Relaxed structures: P-3m1 Ta2C(01-11) on P63/mmc Ru(0001)

3 cells of Ta2C(01-11) on 8 of Ru(0001), with [1-101] along [5-4-10]; the film is strained by +0.4% and −3.9% in the plane and +1.7% along its normal. The learned potential PET-MAD placed the film on the substrate, for up to three pairs of terminations. DFT then relaxed up to 6 Å on each side of the interface, with the rest of the substrate held and the rest of the film rigid, and the same atoms of each slab alone.

The interface (15 C, 48 Ru and 30 Ta atoms), relaxed in r2SCAN+rVV10:
93
Lattice="-1.3496 7.0126 0 -6.7479 -2.3375 0 0 0 35.84" pbc="T T F"
Ru -6.747 -0.78 6.671
Ru -4.048 -0.78 6.671
Ru -5.397 1.557 6.671
Ru -2.698 1.557 6.671
Ru -6.747 3.895 6.671
Ru -4.048 3.895 6.671
Ru -1.349 3.895 6.671
Ru -2.698 6.232 6.671
Ru -5.398 -1.558 8.723
Ru -6.748 0.779 8.723
Ru -4.049 0.779 8.723
Ru -1.349 0.779 8.723
Ru -5.398 3.117 8.723
Ru -2.699 3.117 8.723
Ru -4.049 5.455 8.723
Ru -1.349 5.455 8.723
Ru -6.749 -0.78 10.875
Ru -4.049 -0.78 10.875
Ru -5.399 1.557 10.875
Ru -2.7 1.557 10.875
Ru -6.749 3.895 10.875
Ru -4.049 3.895 10.875
Ru -1.35 3.895 10.875
Ru -2.7 6.232 10.875
Ru -5.4 -1.544 12.999
Ru -6.755 0.784 13.004
Ru -4.05 0.801 13
Ru -1.36 0.771 13.003
Ru -5.396 3.116 13.008
Ru -2.702 3.131 13.01
Ru -4.055 5.444 13.005
Ru -1.362 5.452 13.002
Ru -6.776 -0.778 15.08
Ru -4.013 -0.736 15.086
Ru -5.413 1.548 15.135
Ru -2.668 1.595 15.134
Ru -6.767 3.897 15.082
Ru -1.331 3.9 15.145
Ru -2.733 6.197 15.114
Ru -4.064 3.897 15.162
Ru -5.393 -1.502 17.027
Ru -1.315 0.659 17.21
Ru -3.993 0.932 17.212
Ru -5.559 3.065 17.208
Ru -1.351 5.491 17.229
Ru -2.641 3.212 17.293
Ru -6.684 0.682 17.383
Ru -4.183 5.45 17.354
Ta -1.765 1.734 19.433
Ta -4.409 3.268 19.434
Ta -7.154 4.787 19.38
C -6.434 -0.119 19.505
C -2.357 3.767 19.491
C -5.023 5.303 19.503
Ta -4.351 0.299 19.673
Ta -7.013 1.968 19.703
Ta -2.931 5.855 19.701
Ta -6.536 -0.349 21.719
Ta -2.478 3.556 21.725
Ta -5.175 5.098 21.722
C -4.444 0.148 21.898
C -7.13 1.716 21.9
C -3.091 5.62 21.901
Ta -2.352 0.674 22.125
Ta -5.034 2.219 22.124
Ta -7.735 3.796 22.11
Ta -4.596 -0.111 24.065
Ta -7.295 1.447 24.065
Ta -3.246 5.343 24.065
C -2.496 0.402 24.298
C -5.195 1.96 24.298
C -1.147 5.856 24.298
Ta -0.396 0.917 24.532
Ta -3.095 2.475 24.532
Ta -5.794 4.034 24.532
Ta -2.643 0.146 26.475
Ta -5.342 1.704 26.475
Ta -1.293 5.6 26.475
C -0.547 0.659 26.702
C -3.247 2.218 26.702
C -5.946 3.776 26.702
Ta -5.196 -1.159 26.881
Ta -1.148 2.737 26.881
Ta -3.847 4.295 26.881
Ta -0.65 0.481 28.813
Ta -3.349 2.04 28.813
Ta -6.048 3.598 28.813
C -5.319 -1.369 29.163
Ta -3.257 -0.916 29.162
Ta -5.956 0.642 29.162
C -1.27 2.527 29.163
C -3.969 4.085 29.163
Ta -1.907 4.538 29.162

The strained slab of P-3m1 Ta2C(01-11) alone (15 C and 30 Ta atoms), relaxed in r2SCAN+rVV10:
45
Lattice="-1.3496 7.0126 0 -6.7479 -2.3375 0 0 0 23.04" pbc="T T F"
C -6.359 -0.056 6.616
Ta -1.7 1.78 6.648
Ta -4.399 3.339 6.648
C -2.311 3.839 6.616
Ta -7.099 4.897 6.648
C -5.01 5.398 6.616
Ta -4.284 0.421 7.004
Ta -6.983 1.98 7.004
Ta -2.935 5.876 7.004
Ta -6.507 -0.312 8.927
Ta -2.458 3.584 8.927
Ta -5.157 5.142 8.927
C -4.408 0.205 9.138
C -7.108 1.764 9.138
C -3.059 5.66 9.138
Ta -2.307 0.728 9.355
Ta -5.006 2.286 9.355
Ta -7.705 3.844 9.355
Ta -4.567 -0.066 11.285
Ta -7.266 1.493 11.285
Ta -3.218 5.389 11.285
C -2.468 0.448 11.518
C -5.167 2.006 11.518
C -7.866 3.565 11.518
Ta -0.367 0.962 11.751
Ta -3.066 2.521 11.751
Ta -5.766 4.079 11.751
Ta -2.614 0.192 13.694
Ta -5.313 1.75 13.694
Ta -1.264 5.646 13.694
C -0.519 0.705 13.921
C -3.218 2.263 13.921
C -5.917 3.822 13.921
Ta -5.168 -1.113 14.1
Ta -1.119 2.783 14.1
Ta -3.818 4.341 14.1
Ta -0.621 0.527 16.032
Ta -3.32 2.085 16.032
Ta -6.02 3.644 16.032
C -5.29 -1.323 16.382
Ta -3.228 -0.87 16.381
Ta -5.928 0.688 16.381
C -1.241 2.573 16.382
C -3.941 4.131 16.382
Ta -1.879 4.584 16.381
